Relaxed structures: Al0.4375Ga0.5625As0.3125Sb0.6875/In0.5625Al0.1875Ga0.25As0.625Sb0.375 on GaSb(001)

Each layer is strained to the substrate's lattice, and an alloy is one quasirandom cell.

Bulk In0.5625Al0.1875Ga0.25As0.625Sb0.375, strained in its (001) plane (3 Al, 10 As, 4 Ga, 9 In and 6 Sb atoms), relaxed in r2SCAN+rVV10:
32
Lattice="8.6394 0 0 0 8.6394 0 0 0 12.0424" pbc="T T T"
In 4.182 0.051 0.715
In 4.391 4.265 0.718
Al 8.544 4.348 0.809
In 0.135 8.589 0.804
As 6.549 4.308 2.215
Sb 6.454 0.023 2.338
Sb 2.092 4.401 2.297
As 2.183 8.539 2.476
In 2.151 2.13 3.922
In 6.501 2.312 3.908
In 6.488 6.341 3.876
Ga 2.171 6.487 3.9
As 0.104 6.367 5.326
As 4.233 6.355 5.302
As 4.334 2.291 5.41
As 8.635 2.284 5.44
In 4.37 8.61 6.713
In 8.587 8.622 6.738
Al 0.037 4.343 6.808
Ga 4.275 4.354 6.791
As 6.469 4.41 8.088
As 2.171 4.307 8.196
As 6.473 8.558 8.261
Sb 2.164 0.018 8.395
Al 6.483 6.451 9.527
In 6.416 2.197 9.648
Ga 2.235 2.326 9.735
Ga 2.141 6.316 9.658
Sb 8.606 6.366 11.149
Sb 4.335 6.458 11.076
As 4.234 2.184 11.171
Sb 0.088 2.255 11.267

A superlattice of the two layers (13 Al, 22 As, 20 Ga, 15 In and 26 Sb atoms), relaxed in r2SCAN:
96
Lattice="8.6394 0 0 0 8.6394 0 0 0 35.6618" pbc="T T T"
Ga 4.37 4.346 0.722
Ga 8.592 4.364 0.737
Ga 4.345 8.632 0.664
Al 8.616 8.617 0.656
As 6.473 4.357 2.106
Sb 2.168 8.638 2.146
Sb 2.168 4.335 2.183
Sb 6.474 8.608 2.212
Ga 2.177 2.161 3.646
Al 6.468 2.315 3.553
Ga 6.47 6.338 3.626
Ga 2.168 6.492 3.671
Sb -0.001 2.208 5.102
Sb 4.324 2.209 5.157
Sb 0.001 6.438 5.162
Sb 4.316 6.436 5.179
Al 4.333 0.006 6.649
Al 8.626 0.03 6.605
Ga 0.103 4.294 6.709
Ga 4.207 4.318 6.751
Sb 6.491 4.303 8.136
Sb 2.14 0.012 8.161
Sb 6.5 0.029 8.164
As 2.137 4.296 8.16
Al 2.154 2.278 9.635
Ga 2.074 6.359 9.554
Al 6.596 6.471 9.621
Al 6.483 2.18 9.705
As 0.007 2.204 10.967
As 4.315 2.199 10.981
As 0.019 6.436 10.984
Sb 4.315 6.457 10.999
Al 0.027 0.009 12.214
Ga 4.278 0.113 12.364
Ga 4.42 4.224 12.442
Ga 8.563 4.308 12.372
Sb 6.515 0.02 13.762
Sb 2.151 4.29 13.818
As 6.508 4.289 13.829
Sb 2.109 0.03 13.856
Ga 6.498 6.406 15.191
Al 6.519 2.236 15.273
Ga 2.14 6.451 15.302
Ga 2.1 2.189 15.377
Sb 4.344 6.474 16.717
Sb 4.318 2.139 16.773
Sb 8.611 6.392 16.8
Sb 8.619 2.222 16.914
In 4.395 4.329 18.455
Al 8.551 4.346 18.473
In 0.085 8.584 18.53
In 4.221 8.6 18.515
As 6.573 4.334 19.915
Sb 2.077 4.405 19.993
Sb 6.469 8.636 20.13
As 2.158 8.521 20.18
In 2.152 2.126 21.61
In 6.503 2.335 21.611
In 6.51 6.316 21.631
Ga 2.149 6.478 21.613
As 4.224 6.345 22.999
As 0.001 2.284 23.134
As 4.331 2.288 23.099
As 0.115 6.358 23.066
In 4.363 8.606 24.404
In 8.587 8.628 24.445
Al 0.04 4.329 24.513
Ga 4.271 4.346 24.48
As 6.466 4.402 25.771
As 2.173 4.299 25.875
As 6.466 8.557 25.953
Sb 2.165 0.018 26.096
Al 6.483 6.442 27.204
In 6.419 2.198 27.338
Ga 2.145 6.298 27.335
Ga 2.239 2.338 27.415
Sb 4.335 6.436 28.748
As 4.231 2.202 28.845
Sb 8.609 6.343 28.814
Sb 0.097 2.273 28.946
In 4.157 0.052 30.383
In 4.396 4.262 30.461
In 0.162 8.581 30.47
Al 8.542 4.351 30.55
Sb 6.458 0.026 31.934
As 6.55 4.308 31.968
Sb 2.093 4.415 32.042
As 2.185 8.539 32.157
In 6.468 6.415 33.538
In 2.143 2.114 33.618
In 6.507 2.24 33.579
Ga 2.181 6.519 33.624
As 0.066 6.482 35.001
As 4.26 6.471 35.015
As 4.346 2.186 35.086
As 8.619 2.179 35.137
